Relaxed structures: RaCd2As2

In RaCd2As2, a fraction x of the Ra atoms was replaced by Sr. Every composition used one cell of 15 atoms with 3 of these sites, and the atoms and the lattice relaxed.

RaCd2As2 (P-3m1), relaxed in PBEsol (VASP):
{"group": "P-3m1", "cell": {"a": 4.53, "c": 7.819}, "sites": [["As", "2d", "1/3", "2/3", 0.7315], ["Cd", "2d", "1/3", "2/3", 0.373], ["Ra", "1a", 0, 0, 0]]}

Ra2SrCd6As6 (P-31m), relaxed in PBEsol (VASP):
{"group": "P-31m", "cell": {"a": 7.803, "c": 7.676}, "sites": [["As", "6k", 0, 0.3286, 0.7374], ["Cd", "6k", 0, 0.3334, 0.3717], ["Ra", "2c", "1/3", "2/3", 0], ["Sr", "1a", 0, 0, 0]]}

Ra2SrCd6As6 (P-31m), relaxed in r2SCAN (VASP):
{"group": "P-31m", "cell": {"a": 7.885, "c": 7.79}, "sites": [["As", "6k", 0, 0.3284, 0.7352], ["Cd", "6k", 0, 0.3332, 0.3719], ["Ra", "2c", "1/3", "2/3", 0], ["Sr", "1a", 0, 0, 0]]}

RaSr2Cd6As6 (P-31m), relaxed in PBEsol (VASP):
{"group": "P-31m", "cell": {"a": 7.752, "c": 7.515}, "sites": [["As", "6k", 0, 0.3387, 0.744], ["Cd", "6k", 0, 0.3327, 0.37], ["Ra", "1a", 0, 0, 0], ["Sr", "2c", "1/3", "2/3", 0]]}

SrCd2As2 (P-3m1), relaxed in HSE06 (VASP):
{"group": "P-3m1", "cell": {"a": 4.482, "c": 7.449}, "sites": [["As", "2d", "1/3", "2/3", 0.7487], ["Cd", "2d", "1/3", "2/3", 0.3675], ["Sr", "1a", 0, 0, 0]]}
